Relaxed structures from a DFT study of Cl substituting for Co at the coincidence interface of B20 CoSi(001) with O-terminated α-quartz SiO2(0001)

They can include metastable forms and reference structures, such as a clean host or a free molecule. Learned potentials proposed many of the starting structures, and made any amorphous part.

A periodic cell (ClCo80O84Si116), relaxed in r2SCAN with the first 53 atoms held:
281
Lattice="8.7644 0 0 -4.3822 17.5288 0 0.4487 0.4788 22.386" pbc="T T T"
Si 4.961 2.106 0.055
Si 5.24 7.024 0.192
Co 1.742 8.999 0.379
Si 0.798 11.449 0.407
Si 0.875 2.585 0.453
Si -3.545 15.672 0.505
Si 0.904 15.664 0.513
Co 1.72 0.313 0.612
Co 6.08 4.742 0.554
Co 1.71 4.808 0.555
Si 0.775 6.864 0.585
Co 6.117 9.206 0.722
Co 1.696 13.531 0.729
Co 6.09 0.322 0.773
Co -2.66 13.545 0.801
Si -0.496 4.602 1.247
Si 8.269 0.207 1.279
Si -0.508 8.976 1.32
Si 3.877 13.313 1.329
Si 3.868 0.141 1.441
Co 3.057 2.437 1.383
Si 3.843 4.599 1.356
Co -1.408 6.84 1.446
Co 3.075 6.915 1.446
Si 3.875 9.056 1.356
Co -1.292 11.284 1.366
Si -0.504 13.457 1.439
Co 7.423 2.461 1.516
Co 2.893 11.208 1.535
Co -1.381 15.606 1.588
Co 3.031 15.618 1.562
Si 5.923 9.866 20.24
Si 1.779 1.91 20.289
Si 1.935 6.838 20.293
Si 1.665 12.05 20.29
Si -2.712 14.77 20.303
Si 1.408 17.558 20.334
Si 5.902 5.007 20.362
O 5.599 11.293 20.96
O 2.257 5.487 21.055
O 2.32 0.68 21.152
O 5.605 1.396 21.216
O 0.958 2.953 21.24
O -2.026 13.551 21.185
O 5.63 6.295 21.336
O 5.339 15.816 21.296
O 1.158 16.252 21.252
O 1.503 8 21.426
O 6.083 8.739 21.401
O 1.635 10.843 21.438
O 1.351 13.187 21.415
O 6.093 3.86 21.544
Si -2.283 12.115 22.076
Co 0.835 1.566 2.689
Co 5.189 1.592 2.738
Si 1.704 3.797 2.689
Si 6.034 3.792 2.651
Co 0.835 5.943 2.708
Co 5.181 5.954 2.682
Si 1.686 8.201 2.688
Si 6.035 8.173 2.724
Co 0.753 10.287 2.692
Co 5.193 10.342 2.787
Si -2.737 12.517 2.777
Si 1.659 12.568 2.788
Co 0.803 14.729 2.84
Co 5.151 14.715 2.785
Si -2.725 16.947 2.787
Si 1.69 16.945 2.814
Si -1.335 5.949 3.521
Si 3.061 5.977 3.537
Si -1.36 10.355 3.538
Si 3.048 1.594 3.561
Si 7.444 1.59 3.574
Co -0.408 3.724 3.596
Co 3.932 3.717 3.6
Co -0.448 8.098 3.612
Co 3.935 8.12 3.631
Si 3.039 10.357 3.583
Si -1.355 14.741 3.643
Si 3.039 14.739 3.635
Co -0.464 12.483 3.662
Co 3.909 12.486 3.686
Co -0.452 16.885 3.693
Co 3.941 16.89 3.685
Co 1.725 0.29 4.942
Co 6.145 0.269 4.949
Si 5.262 2.404 4.937
Co 1.747 4.637 4.869
Co 6.125 4.625 4.855
Si 0.873 6.781 4.92
Si 5.248 6.765 4.911
Co 1.724 9.032 4.88
Co 6.093 9.024 4.891
Co -2.667 13.419 4.947
Si 0.863 2.399 4.966
Si 0.85 11.163 4.954
Si 5.234 11.173 4.983
Co 1.725 13.403 4.962
Si -3.542 15.581 5.024
Si 0.864 15.577 5.026
Si -0.504 4.599 5.718
Si 3.885 4.583 5.726
Si -0.538 8.98 5.732
Si 3.854 0.236 5.816
Co 3.008 2.44 5.841
Co 7.41 2.441 5.821
Co -1.384 6.818 5.757
Co 3.009 6.832 5.788
Si 3.858 8.978 5.762
Co -1.391 11.217 5.831
Co 2.964 11.226 5.845
Si -0.504 13.361 5.783
Si 3.854 13.365 5.824
Co -1.405 15.669 5.842
Si 8.258 0.206 5.868
Co 2.99 15.618 5.881
Co 5.197 1.515 7.052
Si 1.699 3.771 7.102
Co 0.829 5.916 7.059
Co 5.197 5.907 7.053
Si 1.688 8.135 7.128
Si 6.048 8.145 7.083
Co 0.803 10.247 7.056
Co 5.149 10.285 7.106
Co 0.815 14.691 7.12
Co 0.819 1.541 7.191
Si 6.08 3.726 7.154
Si -2.749 12.519 7.178
Co 5.149 14.717 7.154
Si 1.644 12.49 7.331
Si 1.673 16.947 7.319
Si -2.684 16.998 7.32
Si -1.391 14.638 7.768
Co -0.437 3.796 7.925
Co 3.945 3.76 7.918
Si 3.04 5.964 7.913
Si 7.459 5.996 7.908
Co -0.459 8.094 7.92
Si 2.982 10.297 7.93
Si 7.393 1.519 8.011
Co 3.893 8.08 8.033
Si -1.258 10.413 8.017
Co 3.883 12.489 8.015
Co -0.539 12.562 8.001
Si 2.932 14.652 7.961
Si 3.116 1.581 8.107
Co -0.518 16.898 8.136
Co 3.897 16.868 8.16
Co 6.177 4.716 9.189
Co 6.129 9.044 9.157
Co 1.708 4.667 9.262
Si 5.314 6.814 9.309
Co -2.728 13.324 9.309
Si 0.859 2.492 9.36
Si 0.827 6.821 9.407
Co 1.761 8.919 9.381
Co 0.673 11.089 9.439
Si 5.229 11.093 9.427
Co 5.335 0.97 9.529
Si -2.762 15.621 9.534
Co 1.632 15.959 9.457
Co 1.804 13.336 9.613
Co -0.577 14.79 9.736
Co 7.304 2.636 9.884
Si 4.057 4.753 9.892
Co 3.928 14.959 9.862
Si -0.516 9.117 9.976
Co 2.918 11.085 9.975
Co 3.151 2.655 10.078
Si -0.494 4.744 10.144
Co -1.324 7 10.103
Co 2.982 6.705 10.211
Si 4.004 9.04 10.151
Si 2.999 17.572 10.163
Si -0.792 12.589 10.375
Si -0.162 16.917 10.483
Si 4.103 12.877 10.579
Cl 1.69 1.283 11.04
Si 5.577 2.224 11.294
Si 1.605 14.724 11.325
Si 1.86 5.17 11.416
Si 1.502 10.044 11.387
O 4.031 8.119 11.6
O 3.597 17.721 11.7
O 4.213 2.942 11.929
O 0.166 4.996 11.884
O 7.083 6.838 11.949
O -1.189 12.163 11.928
O -0.74 16.921 12.03
O 0.053 9.901 12.213
O 4.401 12.768 12.209
O 2.882 14.872 12.372
O 0.427 14.66 12.499
O 6.354 1.938 12.727
O 2.43 9.789 12.731
O 2.445 4.571 12.809
Si -0.842 5.931 12.918
Si -0.768 11.056 13.029
Si 7.647 1.008 13.072
Si 3.437 8.577 13.067
Si -0.464 15.812 13.2
Si 3.513 3.473 13.315
Si 3.581 13.698 13.25
O 0.11 1.899 13.643
O 2.684 7.317 13.732
O -1.997 10.278 13.69
O 7.08 4.85 13.768
O -1.773 15.117 13.814
O 0.147 6.721 13.908
O 2.73 2.257 14.01
O 2.512 12.775 14.007
O 4.524 9.092 14.109
O 0.105 11.745 14.189
O 2.848 17.472 14.199
O 4.573 4.165 14.283
O 4.527 14.42 14.303
O 0.3 16.609 14.367
Si 1.302 2.011 14.746
Si 1.465 7.048 14.766
Si 5.88 9.569 14.819
Si 6.022 4.489 14.926
Si -2.779 14.553 14.94
Si 1.411 12.199 15.015
Si 1.638 17.026 15.162
O 1.389 0.61 15.516
O 6.563 8.267 15.504
O -2.34 13.105 15.515
O 1.207 8.369 15.649
O 6.53 3.176 15.711
O 1.828 5.792 15.698
O 1.08 3.244 15.766
O 2.009 10.904 15.774
O 5.852 5.739 15.929
O 2.168 15.727 15.948
O 5.562 10.637 15.984
O 5.614 0.716 16.134
O 1.013 13.332 16.101
O -2.907 15.564 16.173
Si 6.136 7.169 16.622
Si 1.517 9.619 16.616
Si 5.904 12.067 16.645
Si 1.438 4.548 16.655
Si -3.006 17.069 16.72
Si 6.027 2.114 16.829
Si 1.482 14.644 16.929
O 4.774 7.646 17.35
O 4.536 12.58 17.335
O 0.146 9.992 17.388
O 0.114 4.892 17.512
O 4.376 17.2 17.548
O 4.747 2.718 17.583
O 2.71 4.347 17.621
O 0.173 15.315 17.579
O -1.682 17.289 17.614
O 7.33 7.02 17.701
O 2.682 9.248 17.657
O -1.681 11.902 17.741
O 7.25 1.862 17.84
O 2.589 14.253 18.036
Si 3.846 8.436 18.408
Si 3.787 3.582 18.546
Si -0.52 5.97 18.535
Si -0.614 10.926 18.456
Si -0.67 16.372 18.474
Si 8.185 0.776 18.591
Si 3.792 13.317 18.565
O 0.717 1.539 19.128
O 0.343 17.442 19.133
O 4.751 9.511 19.214
O 0.467 11.845 19.238
O 4.725 4.656 19.342
O 0.658 6.771 19.278
O 4.905 14.167 19.346
O 3.199 7.404 19.451
O -1.412 9.976 19.494
O 3.075 12.22 19.536
O -1.523 15.457 19.487
O 3.049 2.639 19.592
O 7.293 5.188 19.587
O 2.912 17.577 19.726

A periodic cell (ClCo80O84Si116), relaxed in r2SCAN with the first 53 atoms held:
281
Lattice="8.7644 0 0 -4.3822 17.5288 0 0.4487 0.4788 22.386" pbc="T T T"
Si 4.961 2.106 0.055
Si 5.24 7.024 0.192
Co 1.742 8.999 0.379
Si 0.798 11.449 0.407
Si 0.875 2.585 0.453
Si -3.545 15.672 0.505
Si 0.904 15.664 0.513
Co 1.72 0.313 0.612
Co 6.08 4.742 0.554
Co 1.71 4.808 0.555
Si 0.775 6.864 0.585
Co 6.117 9.206 0.722
Co 1.696 13.531 0.729
Co 6.09 0.322 0.773
Co -2.66 13.545 0.801
Si -0.496 4.602 1.247
Si 8.269 0.207 1.279
Si -0.508 8.976 1.32
Si 3.877 13.313 1.329
Si 3.868 0.141 1.441
Co 3.057 2.437 1.383
Si 3.843 4.599 1.356
Co -1.408 6.84 1.446
Co 3.075 6.915 1.446
Si 3.875 9.056 1.356
Co -1.292 11.284 1.366
Si -0.504 13.457 1.439
Co 7.423 2.461 1.516
Co 2.893 11.208 1.535
Co -1.381 15.606 1.588
Co 3.031 15.618 1.562
Si 5.923 9.866 20.24
Si 1.779 1.91 20.289
Si 1.935 6.838 20.293
Si 1.665 12.05 20.29
Si -2.712 14.77 20.303
Si 1.408 17.558 20.334
Si 5.902 5.007 20.362
O 5.599 11.293 20.96
O 2.257 5.487 21.055
O 2.32 0.68 21.152
O 5.605 1.396 21.216
O 0.958 2.953 21.24
O -2.026 13.551 21.185
O 5.63 6.295 21.336
O 5.339 15.816 21.296
O 1.158 16.252 21.252
O 1.503 8 21.426
O 6.083 8.739 21.401
O 1.635 10.843 21.438
O 1.351 13.187 21.415
O 6.093 3.86 21.544
Si -2.283 12.115 22.076
Co 0.834 1.575 2.689
Co 5.185 1.596 2.74
Si 1.706 3.804 2.696
Si 6.033 3.798 2.658
Co 0.839 5.947 2.714
Co 5.182 5.957 2.688
Si 1.691 8.203 2.695
Si 6.042 8.177 2.729
Co 0.759 10.288 2.694
Co 5.2 10.342 2.79
Si -2.732 12.517 2.774
Si 1.662 12.57 2.791
Co 0.803 14.731 2.838
Co 5.152 14.716 2.779
Si 1.685 16.95 2.812
Si -2.723 16.953 2.781
Si -1.33 5.959 3.529
Si 3.064 5.984 3.547
Si -1.348 10.362 3.543
Si 3.046 1.604 3.564
Si 7.438 1.603 3.572
Co -0.41 3.738 3.6
Co 3.926 3.727 3.612
Co -0.438 8.104 3.621
Co 3.94 8.125 3.638
Si 3.046 10.36 3.585
Si -1.351 14.744 3.64
Si 3.04 14.741 3.63
Co -0.457 12.487 3.67
Co 3.914 12.488 3.681
Co -0.455 16.892 3.698
Co 3.94 16.901 3.668
Co 1.726 0.298 4.934
Co 6.116 0.283 4.943
Si 5.245 2.418 4.946
Co 1.759 4.646 4.888
Co 6.125 4.637 4.864
Si 0.89 6.79 4.935
Si 5.261 6.781 4.915
Co 1.742 9.037 4.894
Co 6.114 9.036 4.894
Co -2.659 13.422 4.935
Si 0.869 2.426 4.963
Si 0.861 11.171 4.961
Si 5.251 11.185 4.983
Co 1.728 13.413 4.963
Si -3.541 15.577 4.998
Si 0.86 15.578 5.023
Si -0.497 4.615 5.735
Si -0.515 8.992 5.749
Si 3.839 0.241 5.837
Si 8.239 0.233 5.809
Co 7.387 2.483 5.801
Si 3.88 4.593 5.762
Co -1.366 6.842 5.76
Co 3.023 6.851 5.81
Si 3.878 8.99 5.77
Co 2.972 11.239 5.843
Si -0.509 13.387 5.796
Si 3.864 13.373 5.809
Co -1.4 15.659 5.848
Co 3 2.46 5.862
Co -1.371 11.235 5.851
Co 2.989 15.635 5.86
Co 5.197 5.944 7.041
Co 5.17 1.542 7.079
Co 0.752 1.564 7.111
Co 0.85 5.918 7.065
Si 6.091 8.189 7.088
Co 0.828 10.254 7.069
Co 5.175 10.304 7.102
Co 0.818 14.708 7.128
Co 5.145 14.734 7.133
Si 6.069 3.747 7.168
Si 1.696 3.768 7.181
Si 1.714 8.129 7.173
Si -2.724 12.558 7.176
Si -2.74 16.946 7.206
Si 1.653 12.504 7.347
Si 1.646 16.967 7.265
Si -1.376 14.694 7.845
Si 7.355 1.544 7.94
Si -1.269 6.022 7.902
Si 3.019 10.311 7.918
Si 2.959 14.697 7.934
Co 3.937 3.733 7.986
Co -0.427 3.796 7.983
Si 3.081 5.998 7.976
Co -0.422 8.121 7.967
Co 3.913 12.506 7.987
Co -0.542 12.623 8.012
Si 3.119 1.613 8.102
Co 3.937 8.097 8.082
Si -1.211 10.444 8.052
Co 3.861 16.934 8.073
Co -0.487 16.869 8.176
Co 6.103 4.782 9.147
Co 1.649 0.369 9.224
Si 5.438 6.898 9.241
Co 6.177 9.104 9.173
Co 1.78 4.753 9.323
Co -2.758 13.4 9.308
Co 1.757 8.98 9.363
Si 5.23 11.149 9.429
Co 0.678 11.168 9.435
Co 1.691 16.015 9.389
Si 0.64 2.365 9.503
Si 0.938 6.847 9.49
Co 5.381 0.844 9.568
Co 1.924 13.395 9.559
Si -2.641 15.699 9.708
Co 7.069 2.662 9.797
Co 3.979 15.071 9.804
Co 2.913 11.152 9.935
Co -0.483 14.737 9.861
Si 3.999 4.603 10.052
Si -0.586 4.779 10.092
Co -1.254 7.011 10.136
Si -0.506 9.175 10.101
Si 4.012 9.11 10.197
Si 3.151 17.621 10.162
Co 2.86 2.552 10.272
Si -0.902 12.552 10.354
Si 4.069 12.983 10.549
Si -0.91 17.655 10.473
Si 1.662 14.809 11.234
Si 1.551 10.068 11.346
Si 5.62 2.063 11.386
Si 1.599 4.098 11.414
O 4.228 8.537 11.735
O 3.763 17.678 11.71
Cl 4.373 5.681 11.823
O 0.002 4.628 11.86
O -1.278 12.114 11.916
O 0.141 14.952 11.948
O 4.161 2.586 12.034
O 7.301 6.804 11.978
O -0.034 9.842 12.008
O -1.163 17.159 12.046
O 4.317 12.857 12.179
O 2.547 14.791 12.612
O 6.441 1.816 12.792
O 2.296 9.855 12.797
O 2.241 4.114 12.916
Si -0.773 5.764 12.931
Si -0.767 11.002 12.968
Si -0.567 15.994 13.001
Si 7.786 0.937 13.085
Si 3.449 8.766 13.137
Si 3.546 13.72 13.304
Si 3.503 3.196 13.416
O 0.245 1.861 13.613
O -1.912 10.209 13.742
O 7.015 4.829 13.802
O 2.759 7.431 13.752
O -1.644 15.149 13.847
O 0.325 6.444 13.878
O 0.255 11.71 13.99
O 0.484 16.679 13.996
O 2.838 1.985 14.238
O 2.717 12.703 14.224
O 4.601 14.549 14.164
O 4.534 4.008 14.323
O 4.442 9.336 14.252
O 3.027 17.421 14.25
Si 1.325 1.941 14.832
Si 1.56 6.989 14.751
Si 5.902 9.562 14.87
Si -2.737 14.566 14.885
Si 5.974 4.412 14.953
Si 1.453 12.113 15.007
Si 1.683 16.983 15.029
O 6.487 8.16 15.436
O -2.372 13.081 15.433
O 1.125 8.269 15.648
O 1.199 0.595 15.68
O 6.538 3.117 15.728
O 1.112 3.267 15.728
O 1.999 5.788 15.728
O 1.954 10.79 15.765
O 2.054 15.63 15.816
O 5.587 0.643 16.018
O 5.766 5.655 15.962
O 5.749 10.594 16.091
O 0.951 13.23 16.076
O -2.88 15.513 16.166
Si 1.52 4.539 16.643
Si 6.105 7.097 16.607
Si 1.466 9.516 16.617
Si 5.97 12.086 16.648
Si 6.043 1.996 16.791
Si -3.011 16.983 16.794
Si 1.451 14.564 16.866
O 4.59 12.551 17.345
O 4.787 7.625 17.375
O 0.11 9.941 17.392
O 0.203 4.897 17.512
O 4.816 2.595 17.638
O 2.787 4.254 17.587
O 7.342 6.963 17.64
O 2.651 9.167 17.646
O 0.182 15.238 17.588
O -1.63 17.241 17.583
O 7.302 1.67 17.733
O -1.596 11.999 17.733
O 4.442 16.998 17.735
O 2.621 14.214 17.923
Si 3.847 8.415 18.417
Si -0.607 10.934 18.44
Si 3.842 3.51 18.544
Si -0.498 5.955 18.518
Si 3.809 13.311 18.54
Si -0.636 16.326 18.467
Si 8.222 0.688 18.622
O 0.725 1.534 19.117
O 0.385 17.404 19.102
O 4.734 9.507 19.224
O 0.491 11.82 19.226
O 4.748 4.618 19.33
O 0.653 6.784 19.279
O 4.903 14.175 19.338
O 3.214 7.385 19.468
O -1.434 10 19.468
O 3.072 12.243 19.529
O -1.513 15.453 19.494
O 3.066 2.617 19.606
O 7.296 5.189 19.574
O 2.932 17.587 19.793

A periodic cell (ClCo80O84Si116), relaxed in r2SCAN with the first 53 atoms held:
281
Lattice="8.7644 0 0 -4.3822 17.5288 0 0.4487 0.4788 22.386" pbc="T T T"
Si 4.961 2.106 0.055
Si 5.24 7.024 0.192
Co 1.742 8.999 0.379
Si 0.798 11.449 0.407
Si 0.875 2.585 0.453
Si -3.545 15.672 0.505
Si 0.904 15.664 0.513
Co 1.72 0.313 0.612
Co 6.08 4.742 0.554
Co 1.71 4.808 0.555
Si 0.775 6.864 0.585
Co 6.117 9.206 0.722
Co 1.696 13.531 0.729
Co 6.09 0.322 0.773
Co -2.66 13.545 0.801
Si -0.496 4.602 1.247
Si 8.269 0.207 1.279
Si -0.508 8.976 1.32
Si 3.877 13.313 1.329
Si 3.868 0.141 1.441
Co 3.057 2.437 1.383
Si 3.843 4.599 1.356
Co -1.408 6.84 1.446
Co 3.075 6.915 1.446
Si 3.875 9.056 1.356
Co -1.292 11.284 1.366
Si -0.504 13.457 1.439
Co 7.423 2.461 1.516
Co 2.893 11.208 1.535
Co -1.381 15.606 1.588
Co 3.031 15.618 1.562
Si 5.923 9.866 20.24
Si 1.779 1.91 20.289
Si 1.935 6.838 20.293
Si 1.665 12.05 20.29
Si -2.712 14.77 20.303
Si 1.408 17.558 20.334
Si 5.902 5.007 20.362
O 5.599 11.293 20.96
O 2.257 5.487 21.055
O 2.32 0.68 21.152
O 5.605 1.396 21.216
O 0.958 2.953 21.24
O -2.026 13.551 21.185
O 5.63 6.295 21.336
O 5.339 15.816 21.296
O 1.158 16.252 21.252
O 1.503 8 21.426
O 6.083 8.739 21.401
O 1.635 10.843 21.438
O 1.351 13.187 21.415
O 6.093 3.86 21.544
Si -2.283 12.115 22.076
Si 6.032 3.795 2.646
Co 0.836 1.565 2.687
Co 5.185 1.591 2.732
Si 1.701 3.798 2.684
Co 0.835 5.944 2.706
Co 5.178 5.958 2.678
Si 1.685 8.205 2.685
Si 6.034 8.177 2.724
Co 0.752 10.291 2.694
Co 5.191 10.343 2.79
Si -2.739 12.515 2.779
Si 1.657 12.567 2.794
Co 0.8 14.726 2.845
Co 5.149 14.71 2.787
Si -2.724 16.944 2.789
Si 1.682 16.941 2.815
Si -1.333 5.955 3.517
Si 3.057 5.982 3.535
Si -1.362 10.36 3.541
Si 3.042 1.584 3.558
Si 7.441 1.585 3.56
Co -0.41 3.729 3.589
Co 3.925 3.719 3.59
Co -0.449 8.108 3.606
Co 3.929 8.124 3.63
Si 3.038 10.359 3.586
Si -1.359 14.732 3.647
Si 3.035 14.735 3.638
Co -0.466 12.483 3.673
Co 3.907 12.484 3.69
Co -0.46 16.877 3.702
Co 3.939 16.884 3.679
Co 6.126 4.634 4.841
Co 6.133 0.269 4.948
Si 5.242 2.404 4.917
Co 1.744 4.639 4.863
Si 0.873 6.787 4.906
Si 5.244 6.776 4.899
Co 1.725 9.035 4.879
Co 6.09 9.025 4.892
Co 1.717 0.278 4.956
Si 0.87 2.413 4.955
Si 0.848 11.167 4.963
Si 5.23 11.173 4.995
Co -2.676 13.408 4.952
Co 1.726 13.403 4.973
Si -3.551 15.558 5.025
Si 0.858 15.568 5.033
Si -0.497 4.601 5.725
Si 3.875 4.594 5.703
Co -1.378 6.833 5.74
Si -0.539 8.987 5.729
Si 3.837 0.198 5.842
Si 8.256 0.221 5.823
Co 2.994 2.443 5.812
Co 7.406 2.465 5.778
Co 2.995 6.83 5.795
Si 3.857 8.97 5.772
Co -1.395 11.22 5.843
Si -0.526 13.359 5.812
Si 3.855 13.358 5.833
Co 2.96 11.221 5.86
Co -1.413 15.617 5.865
Co 2.988 15.639 5.895
Co 5.157 1.544 7.03
Co 0.841 5.911 7.047
Co 5.17 5.939 7.012
Si 6.087 3.771 7.089
Si 1.691 8.13 7.127
Si 6.039 8.146 7.083
Co 0.803 10.237 7.061
Co 5.15 10.284 7.114
Co 0.8 14.676 7.126
Co 0.76 1.559 7.163
Si 1.712 3.786 7.184
Si -2.741 12.537 7.208
Co 5.126 14.719 7.179
Si -2.741 16.905 7.24
Si 1.648 16.934 7.313
Si 1.634 12.474 7.351
Si 7.23 1.566 7.848
Co 3.953 3.754 7.856
Si 2.97 5.856 7.949
Si -1.286 6.006 7.861
Co -0.452 8.086 7.917
Si 2.983 10.266 7.937
Si 2.912 14.637 7.945
Si -1.382 14.659 7.896
Si 3.128 1.629 8.02
Co -0.408 3.801 7.998
Co 3.87 8.031 8.047
Si -1.258 10.406 8.026
Co 3.889 12.479 8.031
Co -0.548 12.56 8.037
Co -0.447 16.799 8.139
Co 3.841 16.994 8.217
Co 6.14 4.792 9.078
Co 1.814 0.328 9.226
Co 6.141 9.032 9.165
Si 0.842 6.714 9.33
Si 5.308 6.822 9.3
Si 0.172 1.805 9.419
Co 1.775 8.86 9.408
Co 0.683 11.051 9.438
Si 5.231 11.088 9.449
Co -2.737 13.353 9.359
Co 1.635 15.838 9.448
Co 5.732 0.663 9.637
Co 1.855 13.241 9.638
Co 6.979 2.76 9.745
Si 4.088 4.671 9.836
Co 3.963 14.923 9.798
Si -2.709 15.676 9.793
Co -0.545 14.84 9.929
Si -0.487 9.087 9.973
Co 2.923 11.035 9.98
Co 3.726 2.324 10.065
Si -0.668 4.754 10.129
Co -1.321 6.979 10.112
Co 2.92 6.571 10.153
Si 4.015 8.992 10.157
Si -0.801 12.561 10.376
Si -0.666 17.377 10.437
Si 3.234 17.039 10.476
Si 4.059 12.861 10.608
Cl 1.826 2.934 10.934
Si 1.665 14.624 11.322
Si 5.866 2.043 11.446
Si 1.599 9.96 11.422
Si 1.993 5.095 11.505
O 4.101 8.083 11.6
O 0.283 4.939 11.839
O 3.895 17.474 11.921
O 7.175 6.762 11.99
O -1.155 12.165 11.953
O 4.482 2.742 12.082
O 0.183 14.885 12.065
O -0.982 17.153 12.075
O 0.154 9.943 12.244
O 4.296 12.69 12.235
O 2.569 14.642 12.691
O 6.674 1.787 12.849
O 2.523 9.727 12.775
O 2.752 4.693 12.889
Si -0.595 5.97 12.913
Si 3.679 8.645 13.085
Si -0.501 11.189 13.066
Si -0.383 16.038 13.092
Si 7.99 0.906 13.201
Si 3.708 13.699 13.348
Si 3.798 3.525 13.354
O 0.461 1.878 13.588
O 0.59 6.833 13.596
O 4.924 9.354 13.788
O 0.614 12.043 13.866
O 4.875 14.648 13.888
O 0.76 16.778 13.945
O 7.502 4.994 14.015
O 3.097 7.476 14.038
O -1.516 10.503 14.094
O -1.395 15.303 14.102
O 2.991 2.43 14.209
O 4.937 4.292 14.152
O 3.069 12.83 14.543
O 3.249 17.52 14.478
Si 1.527 2.069 14.804
Si 1.69 7.096 14.755
Si 6.077 9.706 14.847
Si -2.648 14.676 14.904
Si 6.28 4.577 14.989
Si 1.667 12.247 15.077
Si 1.829 17.082 15.116
O 6.589 8.337 15.548
O -2.374 13.188 15.493
O 1.603 0.66 15.558
O 1.879 5.775 15.644
O 1.19 8.314 15.688
O 6.646 3.224 15.779
O 1.106 3.252 15.82
O 1.986 10.833 15.766
O 2.113 15.721 15.918
O 5.956 5.794 15.993
O 5.524 10.705 15.987
O 5.659 0.755 16.052
O -3.033 15.609 16.148
O 1.054 13.294 16.153
Si 1.478 9.584 16.638
Si 5.887 12.142 16.631
Si 1.441 4.595 16.658
Si 6.15 7.245 16.664
Si -3.017 17.108 16.725
Si 6.021 2.144 16.816
Si 1.469 14.654 16.937
O 4.745 7.688 17.331
O 4.524 12.634 17.339
O 0.089 4.999 17.449
O 0.101 9.998 17.372
O 4.686 2.749 17.485
O 4.331 17.308 17.479
O 0.141 15.306 17.565
O 2.676 4.413 17.677
O 2.628 9.244 17.709
O -1.679 11.955 17.713
O -1.735 17.242 17.688
O 7.302 7.124 17.793
O 7.151 1.885 17.931
O 2.585 14.32 18.056
Si 3.828 8.446 18.422
Si -0.632 10.957 18.438
Si 3.774 3.588 18.527
Si -0.536 6.019 18.54
Si -0.672 16.352 18.499
Si 8.154 0.81 18.603
Si 3.778 13.36 18.568
O 0.696 1.553 19.14
O 0.353 17.432 19.122
O 4.737 9.516 19.227
O 0.469 11.845 19.23
O 4.739 4.627 19.335
O 0.66 6.785 19.285
O 4.904 14.199 19.34
O 3.211 7.391 19.459
O -1.429 10.005 19.474
O 3.068 12.249 19.529
O -1.481 15.427 19.532
O 3.048 2.619 19.562
O 7.293 5.196 19.579
O 2.919 17.559 19.736
